Relaxed structures: Cs2AgAs

In Cs2AgAs, a fraction x of the Ag atoms was replaced by Cu. Every composition used one cell of 8 atoms with 2 of these sites, and the atoms and the lattice relaxed.

Cs2AgAs (Cmcm), relaxed in HSE06 (VASP):
{"group": "Cmcm", "cell": {"a": 11.2, "b": 8.257, "c": 6.527}, "sites": [["Ag", "4a", 0, 0, 0], ["As", "4c", 0, 0.2372, 0.75], ["Cs", "8g", 0.1697, 0.3543, 0.25]]}

Cs2AgAs (Cmcm), relaxed in PBEsol (GPAW):
{"group": "Cmcm", "cell": {"a": 11.016, "b": 8.074, "c": 6.332}, "sites": [["Ag", "4a", 0, 0, 0], ["As", "4c", 0, 0.2428, 0.75], ["Cs", "8g", 0.1702, 0.353, 0.25]]}

Cs2AgAs (Cmcm), relaxed in MS-PBEl (VASP):
{"group": "Cmcm", "cell": {"a": 11.373, "b": 8.273, "c": 6.683}, "sites": [["Ag", "4a", 0, 0, 0], ["As", "4c", 0, 0.2304, 0.75], ["Cs", "8g", 0.1699, 0.3505, 0.25]]}

Cs2AgAs (Cmcm), relaxed in vdW-DF2 (SIESTA):
{"group": "Cmcm", "cell": {"a": 11.248, "b": 8.504, "c": 6.762}, "sites": [["Ag", "4a", 0, 0, 0], ["As", "4c", 0, 0.2471, 0.75], ["Cs", "8g", 0.1725, 0.3537, 0.25]]}

Cs4CuAgAs2 (C2/m), relaxed in PBEsol (GPAW):
{"group": "C2/m", "cell": {"a": 7.845, "b": 11.048, "c": 6.332, "beta": 90.99}, "sites": [["Ag", "2c", 0, 0, 0.5], ["As", "4i", 0.2331, 0, 0.2333], ["Cs", "8j", 0.1509, 0.3311, 0.2504], ["Cu", "2a", 0, 0, 0]]}

Cs4CuAgAs2 (C2/m), relaxed in MS-PBEl (VASP):
{"group": "C2/m", "cell": {"a": 8.038, "b": 11.411, "c": 6.667, "beta": 90.69}, "sites": [["Ag", "2c", 0, 0, 0.5], ["As", "4i", 0.2205, 0, 0.2329], ["Cs", "8j", 0.1541, 0.3317, 0.2489], ["Cu", "2a", 0, 0, 0]]}

Cs4CuAgAs2 (C2/m), relaxed in vdW-DF2 (SIESTA):
{"group": "C2/m", "cell": {"a": 8.234, "b": 11.282, "c": 6.766, "beta": 91.07}, "sites": [["Ag", "2c", 0, 0, 0.5], ["As", "4i", 0.2354, 0, 0.2309], ["Cs", "8j", 0.1492, 0.3291, 0.2503], ["Cu", "2a", 0, 0, 0]]}

Cs2CuAs (Cmcm), relaxed in PBEsol (GPAW):
{"group": "Cmcm", "cell": {"a": 11.107, "b": 7.573, "c": 6.346}, "sites": [["As", "4c", 0, 0.2241, 0.75], ["Cs", "8g", 0.1668, 0.3418, 0.25], ["Cu", "4a", 0, 0, 0]]}

Cs2CuAs (Cmcm), relaxed in r2SCAN (VASP):
{"group": "Cmcm", "cell": {"a": 11.294, "b": 7.629, "c": 6.512}, "sites": [["As", "4c", 0, 0.2172, 0.75], ["Cs", "8g", 0.1663, 0.3413, 0.25], ["Cu", "4a", 0, 0, 0]]}

Cs2CuAs (Cmcm), relaxed in MS-PBEl (VASP):
{"group": "Cmcm", "cell": {"a": 11.494, "b": 7.767, "c": 6.659}, "sites": [["As", "4c", 0, 0.211, 0.75], ["Cs", "8g", 0.1656, 0.3378, 0.25], ["Cu", "4a", 0, 0, 0]]}
